Relaxed structures: Fm-3m PbSe(100) on R-3m KLaS2(0001)

5 cells of PbSe(100) on 6 of KLaS2(0001), with [011] along [11-20]; the film is strained by +2.2% and −1.7% in the plane and +0.2% along its normal. The learned potential PET-MAD placed the film on the substrate, for up to three pairs of terminations. DFT then relaxed up to 6 Å on each side of the interface, with the rest of the substrate held and the rest of the film rigid, and the same atoms of each slab alone.

The interface (18 K, 18 La, 40 Pb, 36 S and 40 Se atoms), relaxed in r2SCAN+rVV10:
152
Lattice="-2.136 3.6996 0 -19.2236 -11.0988 0 0 0 60.48" pbc="T T F"
K -17.121 -7.419 7.509
K -10.714 -3.719 7.509
K -4.306 -0.02 7.509
S -14.989 -8.652 9.245
S -8.581 -4.953 9.245
S -2.173 -1.253 9.245
S -19.2 -8.618 9.319
S -12.793 -4.918 9.319
S -6.385 -1.219 9.319
La -14.935 -6.157 10.771
La -8.527 -2.457 10.771
La -2.119 1.242 10.771
La -17.109 -9.876 10.867
La -10.701 -6.176 10.867
La -4.293 -2.477 10.867
S -17.062 -7.382 12.364
S -12.844 -7.415 12.358
S -10.654 -3.683 12.364
S -6.436 -3.716 12.358
S -4.246 0.017 12.364
S -0.028 -0.016 12.358
K -19.224 -8.632 14.414
K -14.952 -8.632 14.414
K -12.816 -4.933 14.414
K -8.544 -4.933 14.414
K -6.408 -1.233 14.414
K -2.136 -1.233 14.414
S -17.088 -9.866 16.508
S -14.952 -6.166 16.508
S -10.68 -6.166 16.508
S -8.544 -2.466 16.508
S -4.272 -2.466 16.508
S -2.136 1.233 16.508
La -17.088 -7.399 18.045
La -12.816 -7.399 18.045
La -10.68 -3.7 18.045
La -6.408 -3.7 18.045
La -4.272 0 18.045
La 0 0 18.045
S -19.224 -8.632 19.582
S -14.952 -8.632 19.582
S -12.816 -4.933 19.582
S -8.544 -4.933 19.582
S -6.408 -1.233 19.582
S -2.136 -1.233 19.582
K -17.088 -9.866 21.676
K -14.952 -6.166 21.676
K -10.68 -6.166 21.676
K -8.544 -2.466 21.676
K -4.272 -2.466 21.676
K -2.136 1.233 21.676
S -12.8 -7.388 23.744
S -10.708 -3.715 23.739
S -6.383 -3.683 23.749
S -19.193 -11.072 23.794
S -17.13 -7.417 23.757
S -4.287 -0.005 23.758
La -8.528 -4.923 25.228
La -14.943 -8.62 25.251
La -12.852 -4.952 25.317
La -6.431 -1.243 25.326
La -2.113 -1.215 25.263
La -19.242 -8.632 25.382
S -14.977 -6.175 26.767
S -10.67 -6.16 26.838
S -8.565 -2.478 26.763
S -2.162 1.222 26.823
S -17.052 -9.827 26.9
S -4.26 -2.453 26.85
K -10.64 -3.679 28.499
K -17.024 -7.33 28.631
K -4.274 0.009 28.554
Pb -0.292 -0.016 31.371
Se -18.768 -8.196 31.518
Pb -11.886 -6.716 31.463
Se -14.949 -5.994 31.531
Pb -7.941 -4.443 31.531
Se -7.22 -1.533 31.535
Se -11.11 -3.766 31.606
Pb -4.179 -2.281 31.62
Se -3.387 0.688 31.577
Pb -15.68 -8.918 31.68
Pb -18.774 -8.21 34.439
Se -11.926 -6.717 34.411
Se -8.072 -4.492 34.422
Se -0.381 -0.053 34.364
Se -15.77 -8.936 34.501
Pb -14.874 -5.958 34.455
Pb -11.06 -3.755 34.476
Se -4.229 -2.274 34.474
Pb -7.21 -1.533 34.462
Pb -3.331 0.706 34.463
Pb -15.765 -8.932 37.618
Se -18.755 -8.192 37.618
Pb -11.92 -6.713 37.618
Se -14.91 -5.973 37.618
Pb -8.075 -4.493 37.618
Se -11.066 -3.753 37.618
Pb -4.231 -2.273 37.618
Se -7.221 -1.533 37.618
Pb -0.386 -0.053 37.618
Se -3.376 0.687 37.618
Se -15.765 -8.932 40.695
Pb -18.755 -8.192 40.695
Se -11.92 -6.713 40.695
Pb -14.91 -5.973 40.695
Se -8.075 -4.493 40.695
Pb -11.066 -3.753 40.695
Se -4.231 -2.273 40.695
Pb -7.221 -1.533 40.695
Se -0.386 -0.053 40.695
Pb -3.376 0.687 40.695
Pb -15.765 -8.932 43.772
Se -18.755 -8.192 43.772
Pb -11.92 -6.713 43.772
Se -14.91 -5.973 43.772
Pb -8.075 -4.493 43.772
Se -11.066 -3.753 43.772
Pb -4.231 -2.273 43.772
Se -7.221 -1.533 43.772
Pb -0.386 -0.053 43.772
Se -3.376 0.687 43.772
Se -15.765 -8.932 46.85
Pb -18.755 -8.192 46.85
Se -11.92 -6.713 46.85
Pb -14.91 -5.973 46.85
Se -8.075 -4.493 46.85
Pb -11.066 -3.753 46.85
Se -4.231 -2.273 46.85
Pb -7.221 -1.533 46.85
Se -0.386 -0.053 46.85
Pb -3.376 0.687 46.85
Se -18.75 -8.199 50.046
Se -14.905 -5.979 50.046
Se -11.06 -3.759 50.046
Se -7.216 -1.539 50.046
Se -3.371 0.68 50.046
Pb -15.759 -8.938 50.054
Pb -11.915 -6.719 50.054
Pb -8.07 -4.499 50.054
Pb -4.225 -2.279 50.054
Pb -0.38 -0.059 50.054
Pb -18.757 -8.204 52.928
Pb -14.912 -5.984 52.928
Pb -11.068 -3.765 52.928
Pb -7.223 -1.545 52.928
Pb -3.378 0.675 52.928
Se -15.756 -8.94 52.95
Se -11.911 -6.721 52.95
Se -8.067 -4.501 52.95
Se -4.222 -2.281 52.95
Se -0.377 -0.061 52.95

The strained slab of Fm-3m PbSe(100) alone (40 Pb and 40 Se atoms), relaxed in r2SCAN+rVV10:
80
Lattice="-2.136 3.6996 0 -19.2236 -11.0988 0 0 0 34.56" pbc="T T F"
Pb -15.717 -8.888 6.591
Se -18.806 -8.195 6.564
Pb -11.873 -6.668 6.593
Se -14.963 -5.977 6.561
Pb -8.028 -4.446 6.595
Se -11.119 -3.757 6.564
Pb -4.182 -2.226 6.59
Se -7.273 -1.536 6.562
Pb -0.337 -0.007 6.599
Se -3.429 0.683 6.562
Se -15.798 -8.925 9.47
Pb -18.777 -8.179 9.457
Se -11.951 -6.704 9.471
Pb -14.936 -5.962 9.457
Se -8.109 -4.485 9.473
Pb -11.089 -3.74 9.458
Se -4.263 -2.265 9.47
Pb -7.245 -1.521 9.457
Se -0.417 -0.044 9.475
Pb -3.399 0.699 9.457
Pb -15.783 -8.909 12.667
Se -18.773 -8.169 12.667
Pb -11.938 -6.689 12.667
Se -14.929 -5.949 12.667
Pb -8.094 -4.469 12.667
Se -11.084 -3.729 12.667
Pb -4.249 -2.249 12.667
Se -7.239 -1.509 12.667
Pb -0.404 -0.03 12.667
Se -3.395 0.71 12.667
Se -15.783 -8.909 15.744
Pb -18.773 -8.169 15.744
Se -11.938 -6.689 15.744
Pb -14.929 -5.949 15.744
Se -8.094 -4.469 15.744
Pb -11.084 -3.729 15.744
Se -4.249 -2.249 15.744
Pb -7.239 -1.509 15.744
Se -0.404 -0.03 15.744
Pb -3.395 0.71 15.744
Pb -15.783 -8.909 18.822
Se -18.773 -8.169 18.822
Pb -11.938 -6.689 18.822
Se -14.929 -5.949 18.822
Pb -8.094 -4.469 18.822
Se -11.084 -3.729 18.822
Pb -4.249 -2.249 18.822
Se -7.239 -1.509 18.822
Pb -0.404 -0.03 18.822
Se -3.395 0.71 18.822
Se -15.783 -8.909 21.899
Pb -18.773 -8.169 21.899
Se -11.938 -6.689 21.899
Pb -14.929 -5.949 21.899
Se -8.094 -4.469 21.899
Pb -11.084 -3.729 21.899
Se -4.249 -2.249 21.899
Pb -7.239 -1.509 21.899
Se -0.404 -0.03 21.899
Pb -3.395 0.71 21.899
Pb -15.778 -8.915 25.103
Se -18.768 -8.175 25.095
Pb -11.933 -6.695 25.103
Se -14.924 -5.955 25.095
Pb -8.088 -4.475 25.103
Se -11.079 -3.735 25.095
Pb -4.244 -2.255 25.103
Se -7.234 -1.516 25.095
Pb -0.399 -0.036 25.103
Se -3.389 0.704 25.095
Se -15.775 -8.917 27.999
Pb -18.776 -8.181 27.977
Se -11.93 -6.697 27.999
Pb -14.931 -5.961 27.977
Se -8.085 -4.477 27.999
Pb -11.086 -3.741 27.977
Se -4.241 -2.257 27.999
Pb -7.241 -1.521 27.977
Se -0.396 -0.038 27.999
Pb -3.397 0.698 27.977
